Relaxed surfaces of Ta6B2Co (P-62m)

Miller indices refer to the conventional cell with roughly a = 6.7 Å, c = 3.2 Å. A slab's termination, or an adsorbate's site, needn't be the most stable one. Unless it was free, the lattice is the bulk crystal's, which may come from another functional.

A (10-10) slab (6 B, 3 Co and 18 Ta atoms), relaxed in r2SCAN:
27
Lattice="3.3563 0 0 0 6.6881 0 0 0 31.3333" pbc="T T F"
Ta 1.678 1.285 7.723
Ta 0 4.29 8.169
B 0 6.613 8.407
Co 1.678 3.516 9.604
Ta 0 1.701 9.904
Ta 1.678 6.161 10.093
Ta 0 4.242 11.359
B 0 0.046 11.856
Ta 1.678 2.013 12.275
Ta 1.678 5.309 13.242
B 0 3.405 13.737
Ta 0 0.938 14.147
Co 1.678 0.065 15.667
Ta 1.678 2.863 15.667
Ta 0 4.99 15.667
Ta 0 0.938 17.186
B 0 3.405 17.597
Ta 1.678 5.309 18.091
Ta 1.678 2.013 19.058
B 0 0.046 19.477
Ta 0 4.242 19.974
Ta 1.678 6.161 21.24
Ta 0 1.701 21.429
Co 1.678 3.516 21.73
B 0 6.613 22.926
Ta 0 4.29 23.165
Ta 1.678 1.285 23.61

A (11-21) slab (10 B, 5 Co and 30 Ta atoms), relaxed in r2SCAN with the first 15 atoms held:
45
Lattice="7.483 0 0 -1.4835 7.3345 0 0 0 25.5601" pbc="T T F"
Ta 3.509 0.461 10.811
Ta -0.244 3.531 10.811
B 6 1.236 11.003
B 0.022 6.125 11.003
Ta 2.225 2.72 12.249
Co 3.763 4.601 12.188
Ta 0.52 0.636 12.573
Ta 6.088 5.037 12.749
Ta 3.73 6.965 12.749
Ta 5.015 2.301 13.179
Ta 1.261 5.371 13.179
B 3.011 0.631 13.372
B 0.022 3.076 13.372
Ta 3.73 4.56 14.618
Co 5.269 6.441 14.557
Co 0.779 0.952 7.416
Ta 5.259 6.429 7.533
Ta 3.163 1.272 7.933
Ta 0.62 3.352 7.933
Ta 3.555 4.346 8.026
Ta 5.812 1.594 8.628
Ta 0.411 6.013 8.628
B 5.939 4.336 8.679
B 3.073 6.681 8.679
Co 2.233 2.73 9.654
Ta 0.739 0.903 9.825
Ta 5.023 6.141 10.219
Ta 4.556 3.181 10.391
Ta 2.214 5.096 10.391
Ta 2.018 2.467 14.955
Ta 6.738 1.446 15.147
Ta 0.082 6.891 15.147
Ta 6.605 4.146 15.463
Ta 2.755 7.295 15.463
B 4.496 2.483 15.722
B 1.543 4.899 15.722
Ta 5.211 6.37 17.118
Co 0.738 0.903 17.153
Ta 3.485 4.261 17.27
Ta 3.046 1.36 17.547
Ta 0.729 3.255 17.547
Ta 5.659 1.896 17.669
Ta 0.737 5.923 17.669
B 6.145 4.323 17.837
B 3.019 6.88 17.837

A (20-21) slab (20 B, 10 Co and 60 Ta atoms), relaxed in r2SCAN:
90
Lattice="6.6881 0 0 0 17.732 0 0 0 25.8631" pbc="T T F"
Ta 1.814 17.611 7.692
Ta 0.922 14.74 8.343
Co 6.661 1.278 8.378
Ta 5.734 3.558 8.422
Ta 4.328 5.885 8.37
Co 3.321 10.179 8.405
Ta 2.304 12.361 8.426
B 3.449 3.75 8.511
B 0.022 12.589 8.482
Ta 5.793 16.805 8.493
Ta 2.451 7.994 8.619
Ta 3.939 1.23 8.829
Ta 0.481 10.034 8.84
Ta 1.695 5.421 9.082
B 0.175 7.606 9.11
Ta 4.968 14.26 9.055
B 3.45 16.538 9.057
Ta 1.731 2.544 9.523
Ta 5.031 11.426 9.623
Ta 4.804 8.562 10.329
B 6.686 15.188 10.435
Ta 1.453 17.452 10.366
B 3.398 6.313 10.464
Co 6.68 3.824 10.637
Ta 5.851 6.068 10.615
Co 3.286 12.712 10.641
Ta 2.46 14.94 10.597
Ta 2.499 10.409 10.739
Ta 5.855 1.569 10.757
Ta 0.536 12.622 10.834
Ta 3.896 3.779 10.862
B 3.346 1.307 11.147
Ta 1.499 7.916 11.149
B 0.001 10.148 11.135
Ta 4.793 16.802 11.086
Ta 1.75 5.081 11.883
Ta 5.082 13.951 11.857
B 6.685 0.035 12.555
Ta 1.399 2.237 12.58
B 3.365 8.886 12.564
Ta 4.733 11.093 12.57
Ta 3.919 6.353 12.949
Ta 5.811 8.618 12.883
Ta 0.575 15.218 12.915
Co 3.328 15.222 12.908
Ta 2.484 17.49 12.905
Ta 5.828 4.081 12.958
Co 6.672 6.349 12.955
Ta 2.467 12.953 12.98
Ta 4.743 1.602 13.284
B 3.341 3.804 13.308
Ta 1.389 10.478 13.293
B 0.021 12.685 13.299
Ta 1.738 7.62 14.006
Ta 5.094 16.49 13.98
B 0.002 2.532 14.716
B 3.345 11.423 14.728
Ta 4.843 13.655 14.714
Ta 1.449 4.77 14.777
Ta 0.552 0.06 15.001
Ta 3.88 8.95 15.029
Ta 2.511 2.27 15.106
Ta 5.843 11.163 15.124
Co 3.336 0.015 15.226
Co 6.63 8.859 15.222
Ta 2.507 15.503 15.248
Ta 5.804 6.631 15.266
B 3.342 6.383 15.428
B 0.054 15.258 15.399
Ta 4.797 4.12 15.497
Ta 1.46 13.01 15.535
Ta 1.687 10.145 16.24
Ta 5.075 1.296 16.34
B 0.106 5.033 16.806
Ta 1.624 7.312 16.808
B 3.519 13.966 16.753
Ta 5.039 16.15 16.781
Ta 0.595 2.609 17.034
Ta 3.825 11.538 17.023
Ta 5.795 13.577 17.244
B 0.105 0.089 17.352
Ta 2.39 0.282 17.441
Ta 2.449 4.766 17.37
B 3.366 8.983 17.381
Ta 5.648 9.211 17.437
Co 3.317 2.561 17.485
Ta 4.266 6.831 17.52
Co 6.665 11.393 17.458
Ta 0.984 15.687 17.493
Ta 5.158 3.96 18.171

A (11-20) slab (8 B, 4 Co and 24 Ta atoms), relaxed in r2SCAN with the first 15 atoms held:
36
Lattice="3.3563 0 0 0 11.5841 0 0 0 27.4207" pbc="T T F"
Ta 0 0 11.153
Ta 0 4.269 11.859
Ta 0 7.315 11.859
B 0 1.931 12.738
Co 1.678 5.792 12.738
B 0 9.653 12.738
Ta 1.678 0 13.283
Ta 1.678 3.367 14.138
Ta 1.678 8.217 14.138
Ta 0 5.792 14.497
Ta 0 1.523 15.203
Ta 0 10.061 15.203
Co 1.678 0 16.082
B 0 3.861 16.082
B 0 7.723 16.082
Ta 0 5.792 7.668
Ta 1.678 3.655 7.808
Ta 1.678 7.929 7.808
Ta 0 1.617 8.485
Ta 0 9.967 8.485
Co 1.678 0 9.189
B 0 3.919 9.495
B 0 7.665 9.495
Ta 1.678 5.792 9.941
Ta 1.678 2.397 10.807
Ta 1.678 9.187 10.807
Ta 1.678 5.792 16.727
Ta 1.678 2.475 17.445
Ta 1.678 9.109 17.445
Ta 0 0 17.728
Ta 0 4.241 18.712
Ta 0 7.343 18.712
B 0 1.825 19.056
B 0 9.76 19.056
Co 1.678 5.792 19.532
Ta 1.678 0 19.705
